Relaxed structures: Ag(001) on TaN-ended Ta2N(11−21) (ε-Fe2N structure)

The metal film is strained to fit the substrate, and the learned potential PET-MAD placed it. DFT then relaxed the substrate's upper half and the film's two nearest planes, with the rest of the film rigid.

The substrate's slab alone (24 N and 48 Ta atoms), relaxed in r2SCAN+rVV10:
72
Lattice="5.7922 7.0747 0 -8.6411 7.0747 0 0 0 27.4777" pbc="T T F"
N -0.984 2.823 5.509
N -4.52 5.732 5.5
N 2.696 5.732 5.5
N -2.408 9.898 5.509
N -8.105 6.657 6.272
N -0.888 6.657 6.272
Ta -5.987 6.898 6.319
Ta 1.23 6.898 6.319
N -6.213 9.068 6.25
N 1.003 9.068 6.25
Ta -2.623 2.221 6.433
Ta -0.627 4.531 6.443
Ta -4.047 9.295 6.433
Ta -2.051 11.605 6.443
Ta 0.334 1.699 6.528
Ta -1.09 8.774 6.528
Ta -4.964 4.109 6.603
Ta 2.252 4.109 6.603
Ta -3.001 6.407 6.634
Ta 4.216 6.407 6.634
N -4.47 7.588 7.636
N 2.747 7.588 7.636
Ta -2.651 4.19 8.512
Ta -4.075 11.264 8.512
Ta -7.961 6.535 8.568
Ta -0.744 6.535 8.568
Ta -6.012 8.873 8.577
Ta 1.205 8.873 8.577
N -4.78 3.913 8.749
N 2.437 3.913 8.749
Ta -1.609 1.317 8.951
Ta 0.323 3.675 8.95
Ta -4.964 6.033 8.95
Ta 2.253 6.033 8.95
Ta -3.033 8.392 8.951
Ta -1.102 10.75 8.95
N -1.153 4.922 9.908
N -6.454 7.276 9.928
N 0.763 7.276 9.928
N -2.577 11.997 9.908
Ta 0.675 1.395 10.906
Ta 2.633 3.751 10.879
Ta -2.673 6.091 10.891
Ta 4.543 6.091 10.891
Ta -0.75 8.47 10.906
Ta 1.209 10.826 10.879
N -2.852 8.239 11.14
N 4.365 8.239 11.14
Ta -1.585 3.309 11.243
Ta -3.009 10.384 11.243
Ta -6.898 5.657 11.28
Ta 0.319 5.657 11.28
Ta -4.96 8.012 11.299
Ta 2.257 8.012 11.299
N -6.503 9.257 12.267
N 0.714 9.257 12.267
Ta -1.211 1.037 13.228
Ta 0.633 3.441 13.152
Ta -4.637 5.772 13.17
Ta 2.58 5.772 13.17
Ta -2.635 8.112 13.228
Ta -0.792 10.515 13.152
Ta -3.519 3.02 13.405
Ta -1.685 5.314 13.442
Ta -7.032 7.608 13.445
Ta 0.184 7.608 13.445
Ta -4.943 10.094 13.405
Ta -3.109 12.389 13.442
N -1.446 3.152 13.603
N 0.453 5.519 13.585
N -2.87 10.227 13.603
N -0.971 12.593 13.585

The strained film alone (48 Ag atoms), relaxed in r2SCAN+rVV10:
48
Lattice="5.7922 7.0747 0 -8.6411 7.0747 0 0 0 27.4777" pbc="T T F"
Ag 1.486 2.481 15.99
Ag -0.674 4.25 15.99
Ag 3.416 4.839 15.99
Ag -2.835 6.018 15.99
Ag 1.256 6.608 15.99
Ag 5.347 7.197 15.99
Ag -4.995 7.787 15.99
Ag -0.904 8.377 15.99
Ag 3.187 8.966 15.99
Ag -3.064 10.145 15.99
Ag 1.027 10.735 15.99
Ag -1.133 12.503 15.99
Ag -0.559 2.187 17.956
Ag -2.719 3.955 17.956
Ag 1.372 4.545 17.956
Ag -4.88 5.724 17.956
Ag -0.789 6.314 17.956
Ag 3.303 6.903 17.956
Ag -7.04 7.493 17.956
Ag -2.949 8.082 17.956
Ag 1.142 8.672 17.956
Ag -5.109 9.851 17.956
Ag -1.018 10.441 17.956
Ag -3.178 12.209 17.956
Ag 1.488 2.483 19.967
Ag -0.672 4.252 19.967
Ag 3.419 4.842 19.967
Ag -2.832 6.021 19.967
Ag 1.259 6.61 19.967
Ag 5.35 7.2 19.967
Ag -4.993 7.789 19.967
Ag -0.902 8.379 19.967
Ag 3.189 8.968 19.967
Ag -3.062 10.148 19.967
Ag 1.029 10.737 19.967
Ag -1.131 12.506 19.967
Ag -0.557 2.189 22.004
Ag -2.718 3.957 22.004
Ag 1.374 4.547 22.004
Ag -4.878 5.726 22.004
Ag -0.787 6.316 22.004
Ag 3.304 6.905 22.004
Ag -7.038 7.495 22.004
Ag -2.947 8.084 22.004
Ag 1.144 8.674 22.004
Ag -5.107 9.853 22.004
Ag -1.016 10.442 22.004
Ag -3.177 12.211 22.004
